Relaxed surfaces of SnZnRu2 (Fm-3m)

Miller indices refer to the conventional cell with roughly a = 6.2 Å. A slab's termination, or an adsorbate's site, needn't be the most stable one. Unless it was free, the lattice is the bulk crystal's, which may come from another functional.

A (110) slab (14 Ru, 7 Sn and 7 Zn atoms), relaxed in PBEsol:
28
Lattice="4.3668 0 0 0 6.1755 0 0 0 27.5203" pbc="T T F"
Sn 0 0 7.044
Zn 0 3.088 7.177
Ru 2.183 1.614 7.323
Ru 2.183 4.562 7.323
Zn 2.183 0 9.384
Ru 0 1.509 9.351
Ru 0 4.667 9.351
Sn 2.183 3.088 9.474
Sn 0 0 11.562
Ru 2.183 1.529 11.587
Zn 0 3.088 11.561
Ru 2.183 4.646 11.587
Zn 2.183 0 13.76
Ru 0 1.543 13.76
Sn 2.183 3.088 13.76
Ru 0 4.632 13.76
Ru 2.183 1.529 15.934
Ru 2.183 4.646 15.934
Sn 0 0 15.958
Zn 0 3.088 15.959
Sn 2.183 3.088 18.047
Zn 2.183 0 18.137
Ru 0 1.509 18.17
Ru 0 4.667 18.17
Ru 2.183 1.614 20.197
Ru 2.183 4.562 20.197
Zn 0 3.088 20.343
Sn 0 0 20.476

A (311) slab (28 Ru, 14 Sn and 14 Zn atoms), relaxed in PBEsol:
56
Lattice="7.5635 0 0 2.5212 8.3617 0 0 0 27.454" pbc="T T F"
Sn 7.454 0.042 7.183
Ru 8.768 4.224 7.773
Ru 5.071 0.736 7.939
Zn 2.545 1.589 8.099
Zn 3.608 5.676 8.224
Ru 7.635 2.294 8.61
Ru 8.786 6.456 8.621
Sn 5.088 3.122 8.933
Sn 6.236 7.141 8.951
Ru 3.772 7.989 9.448
Ru 2.541 3.77 9.664
Zn 7.487 4.584 10.001
Zn 6.313 0.388 10.096
Ru 3.781 1.192 10.418
Ru 4.961 5.311 10.414
Sn 1.24 1.841 10.982
Sn 2.501 6.144 10.997
Ru 7.497 6.846 11.347
Ru 6.282 2.692 11.358
Zn 5.027 7.616 11.829
Zn 3.81 3.404 11.929
Ru 1.278 4.17 12.298
Ru 7.539 0.009 12.397
Sn 5.022 0.768 12.777
Sn 6.29 4.949 12.761
Ru 2.504 1.513 13.275
Ru 3.782 5.707 13.3
Zn 7.563 2.28 13.727
Zn 8.824 6.461 13.727
Ru 5.06 3.047 14.179
Ru 6.303 7.216 14.154
Sn 2.542 3.793 14.677
Sn 3.795 7.974 14.693
Ru 7.588 4.552 15.057
Ru 6.285 0.391 15.156
Zn 3.753 1.157 15.525
Zn 5.058 5.306 15.625
Ru 1.281 1.869 16.096
Ru 2.587 6.077 16.107
Sn 6.324 2.72 16.472
Sn 7.584 6.779 16.457
Ru 3.783 3.369 17.036
Ru 5.123 7.612 17.04
Zn 8.814 4.173 17.358
Zn 2.598 8.338 17.453
Ru 5.022 0.791 17.79
Ru 6.313 4.934 18.005
Sn 2.476 1.439 18.52
Sn 3.849 5.782 18.503
Ru 7.491 2.267 18.844
Ru 8.862 6.467 18.833
Zn 6.477 7.247 19.23
Zn 5.018 2.972 19.355
Ru 2.492 3.825 19.515
Ru 6.359 0.337 19.681
Sn 7.673 4.519 20.271

A (331) slab (32 Ru, 16 Sn and 16 Zn atoms), relaxed in PBEsol:
64
Lattice="4.3668 0 0 0 19.0343 0 0 0 25.7541" pbc="T T F"
Sn 0 0.02 7.265
Zn 2.183 6.333 7.776
Ru 2.183 17.488 7.764
Ru 0 7.776 7.944
Zn 0 16.064 7.926
Ru 2.183 14.68 8.309
Sn 2.183 3.498 8.425
Ru 0 5.162 8.443
Sn 0 13.075 8.413
Ru 2.183 11.544 8.875
Ru 0 2.061 8.998
Ru 2.183 8.625 8.951
Zn 0 10.148 8.999
Zn 2.183 0.563 9.322
Ru 0 18.073 9.733
Sn 2.183 16.547 10.166
Sn 0 7.097 10.332
Ru 2.183 5.497 10.364
Ru 0 14.982 10.387
Zn 2.183 13.506 10.638
Zn 0 4.06 10.787
Ru 2.183 2.589 11.047
Ru 0 12.019 10.992
Sn 2.183 10.424 11.206
Sn 0 1.059 11.46
Ru 2.183 18.578 11.854
Ru 0 9.065 12.059
Zn 2.183 7.433 12.184
Zn 0 16.986 12.193
Ru 2.183 15.465 12.536
Ru 0 6.078 12.717
Sn 2.183 4.552 12.896
Sn 0 13.982 12.858
Ru 2.183 12.455 13.038
Ru 0 3.068 13.218
Zn 2.183 1.547 13.561
Zn 0 11.1 13.57
Ru 2.183 9.468 13.695
Ru 0 18.99 13.9
Sn 2.183 17.474 14.294
Sn 0 8.109 14.548
Ru 0 15.944 14.707
Ru 2.183 6.514 14.763
Zn 2.183 14.473 14.967
Zn 0 5.027 15.116
Ru 2.183 3.552 15.367
Sn 2.183 11.436 15.422
Ru 0 13.036 15.39
Sn 0 1.986 15.589
Ru 2.183 0.46 16.021
Zn 0 17.97 16.432
Zn 2.183 8.385 16.756
Ru 0 9.908 16.803
Ru 2.183 16.473 16.756
Ru 0 6.989 16.879
Sn 2.183 5.458 17.341
Ru 2.183 13.372 17.311
Sn 0 15.036 17.329
Ru 0 3.853 17.445
Zn 2.183 2.47 17.828
Ru 2.183 10.757 17.81
Ru 0 1.046 17.99
Zn 0 12.2 17.978
Sn 2.183 18.514 18.489

A (111) slab (16 Ru, 8 Sn and 8 Zn atoms), relaxed in PBEsol with the first 14 atoms held:
32
Lattice="4.3668 0 0 0 7.5635 0 0 0 28.6818" pbc="T T F"
Sn 0 2.521 11.667
Sn 2.183 6.303 11.667
Ru 2.183 1.261 12.558
Ru 0 5.042 12.558
Zn 0 0 13.45
Zn 2.183 3.782 13.45
Ru 0 2.521 14.341
Ru 2.183 6.303 14.341
Sn 2.183 1.261 15.232
Sn 0 5.042 15.232
Ru 0 0 16.124
Ru 2.183 3.782 16.124
Zn 0 2.521 17.015
Zn 2.183 6.303 17.015
Ru 0 5.141 7.627
Sn 2.183 3.598 7.905
Sn 0 0.147 8.064
Ru 2.183 6.14 8.913
Ru 0 2.574 9.025
Zn 2.183 1.204 9.819
Zn 0 5.059 10.04
Ru 2.183 3.748 10.728
Ru 0 0.027 10.759
Ru 2.183 1.184 17.911
Ru 0 5.118 17.945
Sn 2.183 3.734 18.616
Sn 0 0.108 18.973
Ru 2.183 6.23 19.7
Ru 0 2.837 20.172
Zn 2.183 1.237 20.562
Zn 0 5.326 20.73
Ru 2.183 3.824 21.075
